Relaxed structures from a DFT study of the Ni vacancy on Al/Ni-terminated CsCl-type NiAl(110)

They can include metastable forms and reference structures, such as a clean host or a free molecule. Learned potentials proposed many of the starting structures, and made any amorphous part.

A slab (Al40Ni39), relaxed in r2SCAN with the first 32 atoms held:
79
Lattice="5.7275 -8.0999 0 5.7275 8.0999 0 0 0 23" pbc="T T F"
Al 4.296 -6.075 6.5
Ni 2.864 -4.05 6.5
Ni 5.728 -4.05 6.5
Al 1.432 -2.025 6.5
Al 4.296 -2.025 6.5
Al 7.159 -2.025 6.5
Ni 0 0 6.5
Ni 2.864 0 6.5
Ni 5.728 0 6.5
Ni 8.591 0 6.5
Al 1.432 2.025 6.5
Al 4.296 2.025 6.5
Al 7.159 2.025 6.5
Ni 2.864 4.05 6.5
Ni 5.728 4.05 6.5
Al 4.296 6.075 6.5
Ni 5.727 -6.075 8.525
Al 4.296 -4.05 8.525
Al 7.159 -4.05 8.525
Ni 2.864 -2.025 8.525
Ni 5.728 -2.025 8.525
Ni 8.591 -2.025 8.525
Al 1.432 0 8.525
Al 4.296 0 8.525
Al 7.159 0 8.525
Al 10.023 0 8.525
Ni 2.864 2.025 8.525
Ni 5.728 2.025 8.525
Ni 8.591 2.025 8.525
Al 4.296 4.05 8.525
Al 7.159 4.05 8.525
Ni 5.727 6.075 8.525
Ni 2.864 -4.05 10.548
Al 1.431 -2.023 10.544
Al 4.295 -2.025 10.536
Al 7.16 -2.025 10.536
Ni 5.728 0 10.523
Al 1.431 2.022 10.544
Al 4.295 2.025 10.537
Al 7.16 2.025 10.537
Al 10.024 2.023 10.544
Ni 2.864 4.05 10.548
Al 4.296 6.077 10.544
Ni 5.728 -4.049 10.554
Ni -0.001 0 10.611
Ni 2.848 0 10.566
Ni 8.607 0 10.566
Ni 5.728 4.049 10.554
Ni 5.728 -6.064 12.544
Ni 2.873 -2.009 12.539
Ni 5.728 -2.041 12.546
Ni 8.582 -2.009 12.538
Al 4.318 0 12.548
Al 7.137 0 12.548
Ni 2.873 2.008 12.538
Ni 5.728 2.04 12.548
Ni 8.582 2.008 12.538
Ni 5.728 6.065 12.544
Al 4.287 -4.051 12.579
Al 7.168 -4.051 12.579
Al 4.288 4.051 12.579
Al 7.167 4.051 12.579
Al 1.404 0 12.675
Al 10.052 0 12.677
Ni 5.728 -4.133 14.502
Ni 2.863 -4.05 14.494
Ni 2.985 -0.001 14.474
Ni 5.727 0 14.482
Ni 8.47 -0.001 14.476
Ni 2.864 4.049 14.493
Ni 5.727 4.131 14.502
Al 1.477 -2 14.622
Al 9.977 -2.001 14.622
Al 1.477 1.999 14.622
Al 9.977 2 14.623
Al 4.321 -2.053 14.682
Al 7.134 -2.054 14.682
Al 4.32 2.053 14.682
Al 7.135 2.053 14.683

A slab (Al40Ni39), relaxed in r2SCAN with the first 32 atoms held:
79
Lattice="5.7275 -8.0999 0 5.7275 8.0999 0 0 0 23" pbc="T T F"
Al 4.296 -6.075 6.5
Ni 2.864 -4.05 6.5
Ni 5.728 -4.05 6.5
Al 1.432 -2.025 6.5
Al 4.296 -2.025 6.5
Al 7.159 -2.025 6.5
Ni 0 0 6.5
Ni 2.864 0 6.5
Ni 5.728 0 6.5
Ni 8.591 0 6.5
Al 1.432 2.025 6.5
Al 4.296 2.025 6.5
Al 7.159 2.025 6.5
Ni 2.864 4.05 6.5
Ni 5.728 4.05 6.5
Al 4.296 6.075 6.5
Ni 5.727 -6.075 8.525
Al 4.296 -4.05 8.525
Al 7.159 -4.05 8.525
Ni 2.864 -2.025 8.525
Ni 5.728 -2.025 8.525
Ni 8.591 -2.025 8.525
Al 1.432 0 8.525
Al 4.296 0 8.525
Al 7.159 0 8.525
Al 10.023 0 8.525
Ni 2.864 2.025 8.525
Ni 5.728 2.025 8.525
Ni 8.591 2.025 8.525
Al 4.296 4.05 8.525
Al 7.159 4.05 8.525
Ni 5.727 6.075 8.525
Ni 2.871 -4.047 10.548
Al 1.434 2.027 10.527
Al 4.298 2.015 10.547
Al 10.014 2.028 10.529
Ni 5.73 4.039 10.515
Al 4.295 6.065 10.531
Al 7.158 6.072 10.528
Ni 8.569 -4.055 10.569
Ni 5.739 -4.038 10.589
Al 4.294 -2.022 10.55
Al 7.164 -2.028 10.552
Ni 0.002 -0.003 10.551
Ni 2.859 -0.001 10.557
Ni 5.734 -0.002 10.576
Ni 8.593 -0.004 10.552
Al 7.165 2.013 10.558
Ni 5.689 -6.09 12.466
Ni 8.614 -2.058 12.54
Ni 2.812 -2.035 12.544
Ni 5.744 -2.007 12.546
Ni 2.871 2.028 12.523
Al 4.318 4.019 12.538
Al 7.14 4.006 12.536
Ni 5.736 6.049 12.519
Al 4.309 -4.02 12.609
Al 1.413 0.024 12.592
Al 4.263 -0.021 12.604
Al 7.206 -0.01 12.62
Al 10.048 -0.029 12.577
Ni 5.727 1.967 12.585
Ni 8.633 2.01 12.579
Al 7.098 -4.092 12.719
Ni 7.089 -6.042 14.458
Ni 2.753 -0.061 14.525
Ni 5.715 -0.091 14.508
Ni 8.76 0.034 14.54
Ni 2.975 4.03 14.452
Ni 5.728 3.966 14.47
Ni 8.503 4.003 14.451
Al 4.406 -5.861 14.606
Al 4.245 -2.06 14.61
Al 7.24 -2.002 14.616
Al 4.209 1.946 14.672
Al 7.157 1.955 14.682
Al 7.159 5.946 14.68
Al 4.319 5.996 14.657
Al 0.12 0.127 15.065

A slab (Al40Ni39), relaxed in r2SCAN with the first 32 atoms held:
79
Lattice="5.7275 -8.0999 0 5.7275 8.0999 0 0 0 23" pbc="T T F"
Al 4.296 -6.075 6.5
Ni 2.864 -4.05 6.5
Ni 5.728 -4.05 6.5
Al 1.432 -2.025 6.5
Al 4.296 -2.025 6.5
Al 7.159 -2.025 6.5
Ni 0 0 6.5
Ni 2.864 0 6.5
Ni 5.728 0 6.5
Ni 8.591 0 6.5
Al 1.432 2.025 6.5
Al 4.296 2.025 6.5
Al 7.159 2.025 6.5
Ni 2.864 4.05 6.5
Ni 5.728 4.05 6.5
Al 4.296 6.075 6.5
Ni 5.727 -6.075 8.525
Al 4.296 -4.05 8.525
Al 7.159 -4.05 8.525
Ni 2.864 -2.025 8.525
Ni 5.728 -2.025 8.525
Ni 8.591 -2.025 8.525
Al 1.432 0 8.525
Al 4.296 0 8.525
Al 7.159 0 8.525
Al 10.023 0 8.525
Ni 2.864 2.025 8.525
Ni 5.728 2.025 8.525
Ni 8.591 2.025 8.525
Al 4.296 4.05 8.525
Al 7.159 4.05 8.525
Ni 5.727 6.075 8.525
Al 4.296 -2.015 10.531
Al 7.158 -2.022 10.528
Ni 5.73 0.011 10.515
Ni 8.599 -0.003 10.548
Al 1.434 2.022 10.527
Al 4.298 2.035 10.547
Al 10.014 2.022 10.529
Ni 2.865 -4.046 10.552
Ni 5.73 -4.047 10.552
Ni 8.586 -4.049 10.557
Al 1.436 -2.022 10.552
Ni 0.012 -0.012 10.589
Ni 2.841 0.005 10.569
Al 7.165 2.037 10.558
Ni 5.734 4.052 10.576
Al 4.294 6.072 10.55
Ni 5.689 -6.06 12.465
Ni 2.887 -1.992 12.539
Ni 5.737 -1.999 12.519
Ni 8.539 -2.015 12.544
Al 4.318 0.031 12.538
Al 7.14 0.044 12.536
Ni 2.871 2.022 12.523
Ni 5.744 6.058 12.546
Al 7.141 -4.074 12.593
Al 4.321 -4.021 12.577
Al 10.037 -0.029 12.609
Ni 8.632 2.041 12.579
Ni 5.726 2.084 12.585
Al 4.263 4.071 12.604
Al 7.205 4.061 12.62
Al 1.371 0.042 12.718
Ni 7.089 -6.108 14.458
Ni 3.03 -4.084 14.54
Ni 8.481 -3.988 14.526
Ni 2.975 0.021 14.452
Ni 8.504 0.048 14.452
Ni 5.728 0.084 14.47
Ni 5.716 4.141 14.507
Al 1.512 -2.047 14.616
Al 9.973 -1.99 14.61
Al 10.134 1.812 14.606
Al 4.318 -1.947 14.657
Al 7.159 -1.896 14.68
Al 4.209 2.104 14.672
Al 7.156 2.095 14.682
Al 5.849 -4.176 15.066

A slab (Al40Ni39), relaxed in r2SCAN with the first 32 atoms held:
79
Lattice="5.7275 -8.0999 0 5.7275 8.0999 0 0 0 23" pbc="T T F"
Al 4.296 -6.075 6.5
Ni 2.864 -4.05 6.5
Ni 5.728 -4.05 6.5
Al 1.432 -2.025 6.5
Al 4.296 -2.025 6.5
Al 7.159 -2.025 6.5
Ni 0 0 6.5
Ni 2.864 0 6.5
Ni 5.728 0 6.5
Ni 8.591 0 6.5
Al 1.432 2.025 6.5
Al 4.296 2.025 6.5
Al 7.159 2.025 6.5
Ni 2.864 4.05 6.5
Ni 5.728 4.05 6.5
Al 4.296 6.075 6.5
Ni 5.727 -6.075 8.525
Al 4.296 -4.05 8.525
Al 7.159 -4.05 8.525
Ni 2.864 -2.025 8.525
Ni 5.728 -2.025 8.525
Ni 8.591 -2.025 8.525
Al 1.432 0 8.525
Al 4.296 0 8.525
Al 7.159 0 8.525
Al 10.023 0 8.525
Ni 2.864 2.025 8.525
Ni 5.728 2.025 8.525
Ni 8.591 2.025 8.525
Al 4.296 4.05 8.525
Al 7.159 4.05 8.525
Ni 5.727 6.075 8.525
Ni 5.728 -4.035 10.528
Al 7.165 -2.021 10.539
Ni 8.601 -0.006 10.537
Al 1.431 2.023 10.518
Al 10.016 2.027 10.521
Ni 2.865 4.046 10.544
Ni 5.728 4.033 10.539
Ni 8.583 4.056 10.547
Al 4.304 6.069 10.536
Al 7.153 6.073 10.545
Al 4.286 -2.013 10.551
Ni 0.021 -0.002 10.574
Ni 2.839 -0.004 10.623
Ni 5.724 -0.001 10.583
Al 4.293 2.01 10.552
Al 7.163 2.013 10.554
Ni 5.693 -6.067 12.45
Ni 5.751 -1.995 12.534
Ni 8.614 -2.03 12.538
Ni 2.841 2.022 12.522
Ni 5.73 6.067 12.54
Al 7.147 -4.065 12.557
Al 4.309 -4.018 12.553
Ni 2.813 -2.028 12.562
Al 7.217 0.001 12.59
Al 10.05 -0.013 12.568
Ni 5.73 1.982 12.571
Ni 8.641 2.023 12.565
Al 4.289 4.021 12.565
Al 7.149 4.015 12.571
Al 4.258 -0.016 12.656
Al 1.437 0.032 12.753
Ni 7 -6.175 14.476
Ni 2.886 -3.998 14.481
Ni 5.773 -3.989 14.469
Ni 5.811 0.009 14.48
Ni 8.738 -0.012 14.534
Ni 2.787 3.941 14.469
Ni 5.699 3.938 14.475
Al 4.341 -5.926 14.632
Al 4.343 -2.01 14.614
Al 4.19 1.939 14.61
Al 7.194 -2.01 14.672
Al 7.219 2.009 14.671
Al 4.229 5.89 14.657
Al 7.105 5.937 14.656
Al 11.372 0.012 15.096
